Relaxed structures from a DFT study of N on O's site in a stack of monoclinic HfO2(001) between TaC(001) electrodes

They can include metastable forms and reference structures, such as a clean host or a free molecule. Learned potentials proposed many of the starting structures, and made any amorphous part.

A periodic cell (C65Hf60NO119Ta65), relaxed in r2SCAN:
310
Lattice="11.465 0 0 0.1213 11.555 0 0.0955 0.932 28.1631" pbc="T T T"
Ta 11.365 0.483 0.03
C 10.885 2.722 0.022
C 3.84 3.559 -0.003
C 1.221 5.373 0.002
Ta 3.378 5.727 0.038
Ta 5.171 8.577 0.028
Ta 9.771 9.39 0.009
C 9.162 0.068 0.056
Ta 4.243 1.345 0.069
Ta 8.788 2.345 0.09
Ta 1.604 3.154 0.082
Ta 6.087 3.949 0.079
Ta 7.954 6.66 0.053
Ta 0.866 7.589 0.06
C 4.863 10.71 0.082
Ta 7.118 11.221 0.083
Ta 10.513 4.991 0.2
Ta 5.625 6.248 2.134
C 11.354 0.495 2.224
Ta 2.085 0.923 2.211
C 4.3 1.369 2.218
Ta 6.533 1.831 2.193
C 8.725 2.275 2.245
C 1.662 3.15 2.232
Ta 3.888 3.592 2.233
C 6.077 4.042 2.239
C 10.506 4.947 2.246
C 3.461 5.817 2.209
C 7.87 6.721 2.204
Ta 10.103 7.219 2.245
C 0.844 7.603 2.222
Ta 3.044 8.046 2.211
C 5.266 8.493 2.197
Ta 7.498 8.929 2.158
C 9.686 9.389 2.208
Ta 0.418 9.848 2.225
C 2.638 10.263 2.202
C 7.064 11.155 2.231
Ta 9.292 11.571 2.246
Ta 10.908 2.665 2.251
Ta 8.242 4.522 2.267
Ta 1.308 5.383 2.259
Ta 4.842 10.707 2.254
C 2.096 0.936 4.438
Ta 4.315 1.378 4.43
C 6.511 1.825 4.442
Ta 8.712 2.275 4.436
Ta 1.641 3.157 4.448
C 3.876 3.596 4.44
Ta 6.096 4.06 4.435
C 8.3 4.497 4.447
Ta 3.478 5.826 4.429
C 5.668 6.267 4.426
Ta 7.863 6.725 4.435
C 3.05 8.038 4.414
Ta 5.271 8.481 4.446
C 7.475 8.934 4.434
C 0.432 9.829 4.429
C 4.842 10.71 4.436
Ta 7.051 11.146 4.441
C 9.268 11.614 4.449
Ta 11.367 0.506 4.456
C 10.928 2.716 4.485
Ta 10.507 4.94 4.459
C 1.249 5.376 4.461
C 10.092 7.162 4.464
Ta 0.841 7.594 4.466
Ta 9.68 9.376 4.456
Ta 2.633 10.256 4.452
Ta 3.846 3.62 6.648
C 6.079 4.045 6.648
Ta 8.307 4.477 6.625
C 7.879 6.713 6.649
Ta 3.068 7.99 6.613
Ta 0.38 9.827 6.627
Ta 4.891 10.701 6.618
C 7.063 11.168 6.637
C 11.363 0.495 6.684
Ta 2.113 0.988 6.656
C 4.301 1.378 6.652
Ta 6.503 1.828 6.688
C 8.721 2.277 6.672
C 1.671 3.159 6.691
C 10.508 4.944 6.696
Ta 1.263 5.35 6.673
C 3.462 5.816 6.672
Ta 5.679 6.271 6.712
Ta 10.051 7.171 6.704
C 0.829 7.596 6.664
C 5.271 8.489 6.654
Ta 7.498 8.962 6.722
C 9.679 9.393 6.652
C 2.638 10.259 6.653
Ta 9.257 11.611 6.653
Ta 10.938 2.718 6.755
Ta 2.628 10.176 8.707
Ta 11.426 0.494 8.833
Ta 4.239 1.292 8.832
C 3.863 3.595 8.847
Ta 6.029 3.986 8.808
C 8.283 4.509 8.81
Ta 7.881 6.575 8.819
Ta 0.853 7.604 8.813
C 3.039 8.02 8.834
Ta 5.228 8.559 8.796
Ta 9.75 9.491 8.809
C 0.455 9.827 8.848
Ta 7.06 11.259 8.796
C 2.144 0.932 8.903
C 6.475 1.843 8.916
Ta 8.737 2.286 8.9
Ta 1.682 3.195 8.893
Ta 10.527 4.938 8.859
Ta 3.421 5.853 8.872
C 4.828 10.691 8.889
C 9.299 11.63 8.883
C 1.248 5.383 8.963
C 5.667 6.241 8.967
C 10.024 7.148 8.996
C 7.504 9.013 8.95
C 10.906 2.716 9.148
O 4.379 1.445 10.916
N 8.412 2.43 10.939
O 7.812 6.565 10.912
O 0.292 7.717 10.902
O 5.687 8.408 10.939
O 3.706 5.696 11.041
O 9.682 9.664 11.001
O 7.051 11.342 11.028
O 0.93 11.676 10.981
Hf 6.461 1.877 11.137
O 1.77 2.965 11.103
O 6.017 4.018 11.108
Hf 5.784 6.029 11.14
Hf 7.552 9.43 11.15
O 10.304 5.08 11.293
O 2.962 8.763 11.281
Hf 9.809 7.012 11.377
Hf 10.149 3.017 11.495
Hf 2.55 1.063 11.636
Hf 10.967 10.847 12.021
Hf 2.7 4.382 12.223
Hf 1.573 7.939 12.313
Hf 4.521 9.12 12.419
O 10.317 1.171 12.453
O 8.456 8.261 12.594
O 3.624 10.934 12.632
O 1.697 6.013 12.781
O 3.26 2.504 13.19
O 5.437 7.222 13.203
O 0.8 9.636 13.183
O 6.406 9.808 13.312
O 1.501 0.648 13.513
O 6.026 1.556 13.532
O 9.26 3.169 13.511
O 11.024 7.309 13.486
O 4.203 4.837 13.642
O 1.065 3.878 13.783
O 8.119 6.076 13.918
O 3.231 8.474 13.903
O 10.15 10.766 13.946
Hf 7.317 7.881 14.195
Hf 9.548 1.252 14.359
Hf 4.928 3.09 14.409
Hf 2.479 10.564 14.374
Hf 0.43 5.725 14.473
Hf 6.269 11.351 14.694
Hf 1.696 2.247 14.764
Hf 4.144 6.648 14.814
Hf 10.841 9.032 14.823
Hf 8.5 4.446 14.874
O 11.191 1.79 15.238
O 6.551 3.991 15.214
O 4.313 11.068 15.173
O 2.092 6.341 15.31
O 8.898 8.607 15.263
O 8.158 11.759 15.495
O 10.463 4.776 15.7
O 3.574 2.479 15.784
O 5.981 7.023 15.792
O 1.296 9.415 15.766
O 6.611 9.606 16.03
O 8.903 2.568 16.077
O 11.284 7.217 16.126
O 2.092 11.878 16.064
O 4.336 5.002 16.235
O 5.794 1.056 16.421
O 3.68 7.876 16.54
O 1.305 3.318 16.585
O 10.492 10.136 16.606
O 8.213 5.461 16.727
Hf 3.84 0.569 17.015
Hf 10.763 2.91 17.023
Hf 1.699 7.536 17.042
Hf 8.486 9.777 16.968
Hf 6.198 5.207 17.101
Hf 7.54 1.596 17.33
Hf 9.943 6.237 17.449
Hf 5.392 8.523 17.395
Hf 0.784 10.822 17.413
Hf 3.034 3.947 17.47
O 11.219 1.081 17.78
O 8.97 8.001 17.831
O 4.469 10.34 17.807
O 6.675 3.388 17.864
O 2.16 5.772 17.916
O 8.564 11.483 18.247
O 3.886 2.214 18.363
O 10.836 4.547 18.378
O 6.267 6.835 18.441
O 1.714 9.152 18.401
O 2.482 11.693 18.626
O 9.281 2.485 18.654
O 7.055 9.4 18.657
O 4.761 4.75 18.829
O 0.151 7.105 18.753
O 6.477 1.243 19.166
O 4.297 8.193 19.219
O 1.96 3.62 19.261
O 8.912 5.928 19.347
O 11.247 10.533 19.261
Hf 10.131 0.759 19.585
Hf 3.369 10.006 19.625
Hf 5.641 3.053 19.693
Hf 1.076 5.436 19.69
Hf 7.94 7.723 19.682
Hf 2.39 1.767 19.987
Hf 9.361 4.093 20.035
Hf 7.103 11.026 20.017
Hf 4.817 6.448 20.124
Hf 0.185 8.733 20.113
O 0.381 1.485 20.388
O 9.649 8.52 20.399
O 5.106 10.704 20.434
O 2.826 6.05 20.545
O 7.377 3.667 20.555
O 4.267 2.079 20.937
O 8.973 11.278 20.889
O 11.234 4.377 20.991
O 6.702 6.667 21.088
O 2.092 9.016 21.058
O 9.589 2.195 21.248
O 2.799 11.479 21.198
O 7.351 9.178 21.282
O 0.572 6.825 21.389
O 5.17 4.479 21.541
O 2.014 2.793 21.839
O 4.412 7.601 21.834
O 6.733 12.188 21.867
O 9.034 4.936 21.982
O 11.259 9.729 21.988
Hf 4.718 11.804 22.195
Hf 11.467 2.478 22.258
Hf 2.466 7.177 22.323
Hf 9.206 9.494 22.274
Hf 7.081 4.752 22.384
Hf 8.305 1.44 22.633
Hf 3.674 3.474 22.621
Hf 10.799 5.716 22.719
Hf 1.555 10.53 22.674
O 9.645 7.469 22.802
Hf 6.15 8.152 22.769
O 0.606 12.287 23.098
O 3.138 5.424 23.151
O 5.3 10.088 23.181
O 4.543 1.865 23.517
O 7.246 3.044 23.505
O 9.16 11.296 23.463
O 0.225 4.039 23.575
O 6.938 6.347 23.717
O 2.427 8.835 23.727
O 3.24 11.418 23.696
O 9.941 2.153 23.858
O 7.846 9.004 23.887
O 1.04 6.66 24.056
O 4.964 7.922 24.42
O 2.777 3.326 24.526
O 9.822 5.395 24.619
Hf 8.802 7.127 24.649
O 0.592 10.34 24.599
Hf 4.061 9.773 24.801
Hf 10.702 11.811 24.814
Hf 2.262 5.234 25.032
Hf 3.252 1.455 25.174
Hf 0.694 8.437 25.159
O 10.308 8.169 25.287
Hf 10.622 3.551 25.421
Hf 6.774 2.722 25.903
Hf 5.673 6.688 25.885
Hf 7.614 10.159 25.873
O 7.241 12.169 25.918
O 11.374 1.659 25.992
O 6.187 4.764 25.99
O 3.593 6.352 25.995
O 4.763 2.144 26.123
O 8.757 3.167 26.12
O 0.921 4.353 26.135
O 7.554 7.748 26.105
O 5.58 9.801 26.076
O 9.621 10.64 26.054
O 3.108 11.178 26.081
C 2.204 1.876 28.007
C 6.638 2.739 28.119
C 5.722 7.142 28.065
C 3.162 8.969 28.067
C 7.59 9.912 28.073
C 0.542 10.766 28.089
Ta 2.712 11.203 28.149
C 8.413 5.443 28.151
C 10.185 8.092 28.151

A periodic cell (C65Hf60NO119Ta65), relaxed in r2SCAN:
310
Lattice="11.465 0 0 0.1213 11.555 0 0.0955 0.932 28.1631" pbc="T T T"
Ta 11.367 0.471 0.03
C 10.883 2.712 0.028
C 3.839 3.548 0.001
C 1.218 5.363 0.004
Ta 3.381 5.72 0.035
Ta 5.178 8.568 0.03
Ta 9.763 9.383 0.007
C 9.158 0.055 0.06
Ta 4.238 1.326 0.071
Ta 8.787 2.336 0.089
Ta 1.6 3.148 0.08
Ta 6.078 3.934 0.077
Ta 7.947 6.648 0.054
Ta 0.862 7.578 0.066
C 4.86 10.7 0.081
Ta 7.116 11.213 0.084
Ta 10.511 4.979 0.202
Ta 5.62 6.24 2.133
C 11.351 0.48 2.227
Ta 2.08 0.908 2.216
C 4.297 1.354 2.217
Ta 6.53 1.817 2.198
C 8.722 2.26 2.245
C 1.659 3.135 2.233
Ta 3.88 3.575 2.234
C 6.073 4.029 2.24
C 10.504 4.933 2.248
C 3.459 5.803 2.209
C 7.867 6.706 2.207
C 0.842 7.589 2.225
Ta 3.043 8.031 2.217
C 5.265 8.479 2.201
Ta 7.497 8.91 2.156
C 9.683 9.375 2.212
Ta 0.413 9.836 2.229
C 2.635 10.25 2.202
C 7.061 11.139 2.232
Ta 9.292 11.556 2.248
Ta 10.91 2.646 2.256
Ta 8.24 4.51 2.267
Ta 1.307 5.369 2.259
Ta 10.097 7.211 2.252
Ta 4.837 10.69 2.254
C 2.091 0.919 4.441
Ta 4.311 1.363 4.422
C 6.505 1.807 4.441
Ta 8.705 2.256 4.436
Ta 1.639 3.139 4.45
C 3.873 3.581 4.44
Ta 6.089 4.047 4.44
C 8.295 4.48 4.445
Ta 3.48 5.812 4.431
C 5.667 6.25 4.428
Ta 7.859 6.706 4.429
C 3.047 8.021 4.42
Ta 5.269 8.46 4.439
C 7.471 8.916 4.443
C 0.428 9.811 4.435
C 4.838 10.689 4.443
Ta 7.052 11.128 4.439
Ta 11.359 0.478 4.458
C 10.924 2.7 4.486
Ta 10.5 4.935 4.462
C 1.246 5.362 4.464
C 10.089 7.146 4.471
Ta 0.839 7.584 4.471
Ta 9.677 9.356 4.465
Ta 2.627 10.238 4.462
C 9.264 11.596 4.455
Ta 3.798 3.6 6.637
C 6.074 4.019 6.64
Ta 8.347 4.45 6.614
Ta 3.069 7.97 6.617
Ta 0.378 9.811 6.637
Ta 4.889 10.671 6.63
C 7.06 11.134 6.639
C 11.358 0.475 6.691
Ta 2.112 0.97 6.661
C 4.293 1.354 6.652
Ta 6.495 1.744 6.666
C 8.72 2.255 6.674
C 1.658 3.138 6.691
C 10.51 4.928 6.698
Ta 1.242 5.33 6.68
C 3.457 5.796 6.676
Ta 5.688 6.285 6.715
C 7.875 6.698 6.662
Ta 10.037 7.143 6.718
C 0.824 7.581 6.674
C 5.264 8.479 6.657
Ta 7.479 8.963 6.745
C 9.675 9.373 6.667
C 2.633 10.241 6.662
Ta 9.248 11.599 6.662
Ta 10.955 2.704 6.75
Ta 6.04 3.977 8.682
Ta 2.632 10.162 8.716
Ta 11.411 0.475 8.846
Ta 4.247 1.307 8.843
C 8.272 4.48 8.798
Ta 7.851 6.527 8.842
Ta 0.86 7.589 8.824
C 3.035 7.99 8.839
Ta 5.228 8.479 8.819
Ta 9.742 9.47 8.823
Ta 7.042 11.258 8.811
C 2.15 0.91 8.909
C 6.463 1.851 8.926
Ta 8.716 2.268 8.897
Ta 1.685 3.175 8.903
C 3.871 3.571 8.853
Ta 10.513 4.922 8.869
Ta 3.432 5.817 8.874
C 0.45 9.81 8.855
C 4.828 10.664 8.888
C 9.293 11.62 8.897
C 1.246 5.365 8.974
C 5.661 6.199 8.996
C 10.006 7.128 9.007
C 7.496 8.98 8.971
C 10.89 2.7 9.142
O 4.384 1.426 10.91
N 8.344 2.491 10.934
O 7.792 6.444 10.938
O 0.264 7.745 10.899
O 5.682 8.314 10.962
O 9.65 9.676 11.013
O 7.041 11.345 11.03
O 0.891 11.694 10.975
O 1.727 2.955 11.081
O 3.739 5.652 11.056
Hf 7.533 9.421 11.166
Hf 6.451 1.816 11.251
O 10.308 5.072 11.286
Hf 5.783 5.995 11.252
O 2.956 8.727 11.273
Hf 9.796 7.001 11.39
Hf 10.09 3.026 11.528
Hf 2.533 1.064 11.627
Hf 10.943 10.852 12.027
O 5.841 3.86 12.144
Hf 2.618 4.399 12.221
Hf 1.545 7.954 12.318
O 10.264 1.169 12.442
Hf 4.504 9.105 12.419
O 8.419 8.221 12.562
O 3.604 10.918 12.591
O 1.569 6.015 12.704
O 3.254 2.522 13.121
O 5.437 7.171 13.212
O 0.793 9.657 13.182
O 6.399 9.775 13.306
O 1.52 0.676 13.5
O 6.126 1.421 13.473
O 9.255 3.183 13.517
O 10.986 7.338 13.479
O 1.061 3.892 13.79
O 3.939 4.928 13.758
O 8.145 6.093 13.939
O 3.226 8.489 13.894
Hf 5.102 3.228 13.956
O 10.154 10.78 13.953
Hf 7.309 7.883 14.222
Hf 9.566 1.258 14.382
Hf 2.481 10.587 14.366
Hf 0.4 5.739 14.46
Hf 6.293 11.324 14.729
Hf 1.782 2.28 14.766
Hf 10.847 9.047 14.835
Hf 8.472 4.452 14.887
Hf 4.117 6.674 14.851
O 4.321 11.078 15.14
O 11.216 1.809 15.227
O 6.495 4.038 15.195
O 8.897 8.639 15.247
O 2.042 6.421 15.274
O 8.199 11.745 15.529
O 3.653 2.54 15.719
O 10.453 4.788 15.698
O 5.992 7.064 15.802
O 1.3 9.447 15.762
O 6.624 9.6 16.027
O 2.103 11.911 16.044
O 8.904 2.577 16.073
O 11.256 7.244 16.126
O 4.311 5.163 16.334
O 5.843 0.96 16.477
O 1.324 3.336 16.57
O 3.657 7.928 16.554
O 10.502 10.144 16.619
O 8.208 5.467 16.729
Hf 3.863 0.628 16.973
Hf 10.785 2.923 17.004
Hf 1.683 7.551 17.044
Hf 8.495 9.796 16.971
Hf 6.185 5.219 17.109
Hf 7.556 1.598 17.345
Hf 3.075 3.946 17.418
Hf 9.939 6.245 17.445
Hf 5.383 8.546 17.397
Hf 0.803 10.848 17.407
O 11.224 1.096 17.776
O 8.965 8.009 17.825
O 4.461 10.368 17.794
O 6.67 3.387 17.852
O 2.138 5.775 17.885
O 8.584 11.486 18.271
O 3.915 2.228 18.355
O 10.842 4.557 18.372
O 6.267 6.852 18.45
O 1.712 9.171 18.402
O 2.485 11.724 18.61
O 9.292 2.498 18.652
O 7.058 9.417 18.658
O 0.153 7.12 18.751
O 4.78 4.756 18.852
O 6.512 1.26 19.193
O 1.979 3.627 19.234
O 4.303 8.215 19.226
O 8.917 5.939 19.349
O 11.26 10.552 19.265
Hf 10.139 0.772 19.583
Hf 3.376 10.033 19.603
Hf 5.652 3.061 19.693
Hf 1.091 5.435 19.664
Hf 7.943 7.732 19.676
Hf 2.401 1.786 19.97
Hf 9.373 4.102 20.03
Hf 7.115 11.034 20.021
Hf 4.825 6.462 20.118
Hf 0.194 8.746 20.105
O 0.393 1.5 20.385
O 9.653 8.537 20.396
O 5.115 10.719 20.429
O 2.832 6.064 20.531
O 7.389 3.682 20.556
O 4.275 2.086 20.936
O 8.981 11.297 20.91
O 11.246 4.384 20.986
O 6.71 6.676 21.095
O 2.098 9.027 21.056
O 9.6 2.206 21.249
O 2.804 11.489 21.191
O 7.357 9.185 21.287
O 0.577 6.832 21.385
O 5.182 4.482 21.559
O 2.022 2.808 21.831
O 4.418 7.603 21.838
O 6.738 12.19 21.882
O 9.046 4.943 21.985
O 11.265 9.735 21.991
Hf 4.724 11.808 22.186
Hf 11.481 2.484 22.25
Hf 2.469 7.184 22.31
Hf 9.215 9.498 22.273
Hf 7.093 4.751 22.385
Hf 8.317 1.434 22.626
Hf 3.683 3.479 22.618
Hf 10.811 5.721 22.708
Hf 1.564 10.534 22.664
O 9.653 7.474 22.803
Hf 6.157 8.149 22.763
O 3.131 5.425 23.145
O 0.616 12.293 23.1
O 5.307 10.087 23.179
O 4.549 1.867 23.518
O 7.257 3.041 23.514
O 9.162 11.295 23.476
O 0.233 4.045 23.575
O 6.944 6.346 23.725
O 2.432 8.837 23.726
O 3.248 11.417 23.692
O 9.952 2.153 23.858
O 7.852 9.005 23.894
O 1.039 6.665 24.056
O 4.968 7.918 24.42
O 2.782 3.325 24.526
O 9.826 5.392 24.625
Hf 8.811 7.125 24.645
O 0.598 10.339 24.599
Hf 4.069 9.77 24.79
Hf 10.71 11.809 24.812
Hf 2.256 5.232 25.023
Hf 3.26 1.453 25.161
Hf 0.699 8.438 25.158
O 10.316 8.165 25.295
Hf 10.621 3.548 25.409
Hf 6.775 2.715 25.889
Hf 5.678 6.68 25.876
Hf 7.616 10.154 25.862
O 7.239 12.16 25.919
O 11.368 1.654 26.003
O 6.184 4.752 25.988
O 3.594 6.341 25.995
O 4.765 2.137 26.128
O 8.756 3.159 26.124
O 0.923 4.341 26.136
O 7.561 7.734 26.108
O 5.583 9.792 26.079
O 9.624 10.636 26.06
O 3.111 11.176 26.079
C 2.201 1.864 28.015
C 6.637 2.728 28.119
C 5.721 7.131 28.063
C 3.16 8.959 28.071
C 7.589 9.902 28.071
C 0.54 10.754 28.092
Ta 2.712 11.182 28.142
C 8.412 5.43 28.156
C 10.182 8.077 28.159

A periodic cell (C65Hf60NO119Ta65), relaxed in r2SCAN:
310
Lattice="11.465 0 0 0.1213 11.555 0 0.0955 0.932 28.1631" pbc="T T T"
Ta 11.411 0.468 0.021
C 10.921 2.714 0.029
C 3.881 3.55 -0.002
C 1.264 5.366 0
Ta 3.421 5.718 0.032
Ta 5.212 8.569 0.025
Ta 9.806 9.388 0.002
C 9.2 0.06 0.057
Ta 4.285 1.336 0.067
Ta 8.831 2.333 0.091
Ta 1.649 3.144 0.073
Ta 6.126 3.943 0.075
Ta 7.993 6.66 0.05
Ta 0.906 7.581 0.057
C 4.905 10.702 0.085
Ta 7.153 11.212 0.082
Ta 10.552 4.983 0.19
Ta 5.665 6.236 2.131
C 11.399 0.483 2.219
Ta 2.133 0.911 2.193
C 4.346 1.359 2.222
Ta 6.566 1.821 2.198
C 8.767 2.264 2.239
C 1.706 3.139 2.22
Ta 3.945 3.581 2.229
C 6.122 4.034 2.24
C 10.552 4.938 2.222
Ta 1.36 5.373 2.25
C 3.507 5.807 2.207
C 7.915 6.713 2.202
Ta 10.147 7.226 2.246
C 0.89 7.594 2.22
Ta 3.093 8.042 2.21
C 5.311 8.483 2.2
Ta 7.534 8.92 2.156
C 9.729 9.38 2.208
Ta 0.466 9.839 2.223
C 2.684 10.254 2.206
C 7.107 11.147 2.236
Ta 9.338 11.551 2.245
Ta 10.957 2.643 2.269
Ta 8.277 4.517 2.261
Ta 4.887 10.698 2.259
C 2.149 0.921 4.435
Ta 4.364 1.365 4.435
Ta 8.749 2.258 4.421
Ta 1.71 3.144 4.444
C 3.928 3.584 4.437
Ta 6.146 4.049 4.439
C 8.351 4.486 4.443
Ta 10.556 4.937 4.44
C 1.3 5.367 4.444
Ta 3.527 5.817 4.43
C 5.721 6.258 4.436
Ta 7.913 6.711 4.425
C 10.138 7.151 4.443
C 3.103 8.027 4.419
C 7.523 8.926 4.443
C 0.481 9.817 4.435
C 4.891 10.697 4.445
Ta 11.427 0.483 4.456
C 6.563 1.815 4.451
C 10.975 2.703 4.454
Ta 0.885 7.587 4.461
Ta 5.333 8.473 4.45
Ta 9.717 9.371 4.465
Ta 2.691 10.246 4.458
Ta 7.095 11.139 4.456
C 9.316 11.604 4.455
Ta 3.916 3.619 6.647
Ta 8.357 4.451 6.622
Ta 1.331 5.338 6.647
Ta 3.12 7.977 6.623
Ta 0.436 9.831 6.64
Ta 4.94 10.675 6.633
C 11.42 0.481 6.674
Ta 2.168 0.962 6.664
C 4.357 1.361 6.661
Ta 6.56 1.81 6.698
C 8.778 2.267 6.696
Ta 10.999 2.692 6.652
C 1.735 3.141 6.669
C 6.138 4.036 6.659
C 10.567 4.925 6.65
C 3.521 5.807 6.674
Ta 5.727 6.267 6.728
C 7.936 6.703 6.667
Ta 10.113 7.151 6.653
C 0.881 7.588 6.663
C 5.329 8.475 6.662
Ta 7.549 8.96 6.737
C 9.734 9.384 6.676
C 2.691 10.239 6.669
C 7.118 11.158 6.656
Ta 9.318 11.618 6.665
Ta 2.69 10.13 8.737
Ta 11.494 0.505 8.836
Ta 4.287 1.276 8.848
C 3.935 3.583 8.845
Ta 6.059 3.977 8.822
C 8.367 4.5 8.788
Ta 10.617 4.889 8.845
Ta 0.825 7.565 8.805
C 3.107 7.997 8.831
Ta 5.335 8.536 8.818
Ta 9.784 9.494 8.836
Ta 7.103 11.259 8.822
C 2.201 0.913 8.911
C 6.541 1.845 8.938
Ta 1.755 3.184 8.864
C 1.309 5.368 8.938
Ta 3.447 5.853 8.881
Ta 8.038 6.584 8.861
C 10.104 7.133 8.881
C 0.51 9.797 8.876
C 4.887 10.675 8.911
C 9.365 11.653 8.893
Ta 8.857 2.297 8.98
C 10.995 2.691 8.98
C 5.744 6.226 8.987
C 7.573 8.995 8.995
O 4.419 1.449 10.919
O 10.456 4.954 10.904
N 8.441 2.516 10.974
O 1.85 3.015 11.036
O 3.732 5.691 11.03
O 7.901 6.411 10.963
O 11.554 7.591 10.963
O 5.716 8.389 10.958
O 9.663 9.853 11.048
O 7.093 11.369 11.047
O 0.859 11.829 10.967
O 6.033 4.018 11.111
Hf 6.49 1.887 11.195
Hf 5.809 6.027 11.174
O 2.853 8.814 11.239
Hf 7.609 9.449 11.22
Hf 2.554 1.114 11.637
Hf 9.804 6.691 11.767
Hf 9.903 3.264 12.013
Hf 10.919 11.03 12.07
Hf 2.664 4.424 12.242
Hf 1.444 7.988 12.286
Hf 4.444 9.123 12.365
O 10.306 1.373 12.612
O 8.419 8.214 12.635
O 3.585 10.958 12.613
O 1.617 6.053 12.748
O 0.726 9.73 13.145
O 3.23 2.528 13.182
O 5.298 7.302 13.215
O 9.944 5.082 13.257
O 6.354 9.839 13.286
O 1.46 0.681 13.495
O 5.956 1.551 13.535
O 11.018 7.438 13.521
O 4.178 4.869 13.632
O 1.069 3.894 13.787
O 3.119 8.522 13.861
O 7.68 6.08 13.978
O 10.048 10.815 13.952
Hf 7.178 7.95 14.247
Hf 2.421 10.575 14.349
Hf 4.911 3.137 14.43
Hf 0.266 5.7 14.437
Hf 9.462 1.248 14.503
Hf 6.194 11.37 14.697
Hf 1.666 2.26 14.773
Hf 8.54 4.528 14.793
Hf 4.033 6.676 14.814
Hf 10.768 9.094 14.824
O 11.144 1.872 15.246
O 6.551 3.959 15.227
O 4.255 11.075 15.168
O 2.003 6.349 15.285
O 8.834 8.627 15.266
O 8.074 11.736 15.582
O 3.542 2.485 15.782
O 10.449 4.759 15.821
O 5.87 7.057 15.819
O 1.22 9.438 15.75
O 6.543 9.582 16.002
O 8.858 2.592 16.083
O 11.191 7.23 16.12
O 2.035 11.888 16.056
O 4.3 4.99 16.211
O 5.736 1.062 16.437
O 3.592 7.907 16.529
O 1.283 3.301 16.62
O 10.425 10.171 16.619
O 8.184 5.494 16.677
Hf 3.784 0.578 17.012
Hf 6.184 5.203 17.049
Hf 1.62 7.524 17.007
Hf 8.419 9.791 16.969
Hf 10.73 2.934 17.051
Hf 7.487 1.61 17.343
Hf 5.325 8.511 17.391
Hf 0.739 10.826 17.412
Hf 3.007 3.955 17.473
Hf 9.904 6.239 17.469
O 11.166 1.077 17.78
O 8.924 8.011 17.835
O 4.417 10.345 17.8
O 6.648 3.408 17.882
O 2.115 5.778 17.91
O 8.517 11.491 18.28
O 3.849 2.215 18.369
O 10.807 4.552 18.433
O 6.231 6.832 18.436
O 1.664 9.151 18.394
O 7 9.41 18.648
O 2.435 11.7 18.624
O 9.242 2.495 18.666
O 4.718 4.755 18.825
O 11.572 7.107 18.753
O 6.436 1.255 19.177
O 4.254 8.191 19.217
O 1.942 3.633 19.281
O 8.857 5.923 19.349
O 11.212 10.539 19.273
Hf 10.095 0.764 19.585
Hf 3.331 10.009 19.612
Hf 5.607 3.07 19.696
Hf 1.047 5.44 19.689
Hf 7.9 7.729 19.67
Hf 2.362 1.772 19.986
Hf 9.334 4.096 20.05
Hf 7.072 11.033 20.016
Hf 4.792 6.447 20.113
Hf 0.157 8.736 20.105
O 0.351 1.501 20.381
O 9.618 8.524 20.396
O 5.072 10.707 20.428
O 2.803 6.057 20.544
O 7.349 3.663 20.573
O 4.24 2.08 20.942
O 8.942 11.287 20.912
O 11.212 4.379 21.013
O 6.676 6.665 21.095
O 2.065 9.016 21.058
O 2.769 11.48 21.196
O 9.562 2.197 21.256
O 7.322 9.18 21.277
O 0.55 6.826 21.389
O 5.146 4.477 21.543
O 4.393 7.604 21.835
O 1.992 2.782 21.852
O 6.706 12.19 21.874
O 9.011 4.939 21.999
O 11.238 9.723 21.997
Hf 4.691 11.804 22.188
Hf 11.446 2.476 22.254
Hf 2.448 7.179 22.315
Hf 9.187 9.493 22.267
Hf 7.059 4.746 22.388
Hf 8.285 1.424 22.635
Hf 3.653 3.47 22.622
Hf 10.79 5.712 22.718
Hf 1.542 10.525 22.672
O 9.632 7.464 22.796
Hf 6.133 8.147 22.759
O 3.123 5.423 23.149
O 0.575 12.275 23.085
O 5.285 10.086 23.176
O 4.531 1.865 23.518
O 7.233 3.037 23.528
O 9.138 11.29 23.484
O 0.221 4.035 23.579
O 6.923 6.343 23.73
O 2.423 8.834 23.73
O 3.224 11.419 23.7
O 9.932 2.151 23.86
O 7.834 9 23.885
O 1.034 6.662 24.058
O 4.963 7.92 24.426
O 2.782 3.331 24.543
O 9.822 5.392 24.628
Hf 8.803 7.121 24.637
O 0.598 10.345 24.608
Hf 4.066 9.77 24.799
Hf 10.704 11.815 24.807
Hf 2.268 5.244 25.033
Hf 3.266 1.459 25.182
Hf 0.691 8.44 25.157
O 10.304 8.169 25.277
Hf 10.636 3.55 25.41
Hf 6.799 2.718 25.886
Hf 5.697 6.683 25.873
Hf 7.635 10.154 25.857
O 7.27 12.165 25.918
O 11.39 1.657 25.987
O 6.219 4.759 25.995
O 3.621 6.336 25.999
O 4.794 2.139 26.122
O 8.779 3.159 26.13
O 0.927 4.359 26.139
O 7.576 7.745 26.108
O 5.603 9.798 26.072
O 9.643 10.632 26.062
O 3.141 11.176 26.088
C 2.242 1.868 27.989
C 6.677 2.73 28.119
C 5.759 7.134 28.064
C 10.226 8.082 28.144
C 3.201 8.96 28.066
C 7.626 9.905 28.071
C 0.581 10.761 28.09
Ta 2.754 11.199 28.146
C 8.454 5.434 28.151
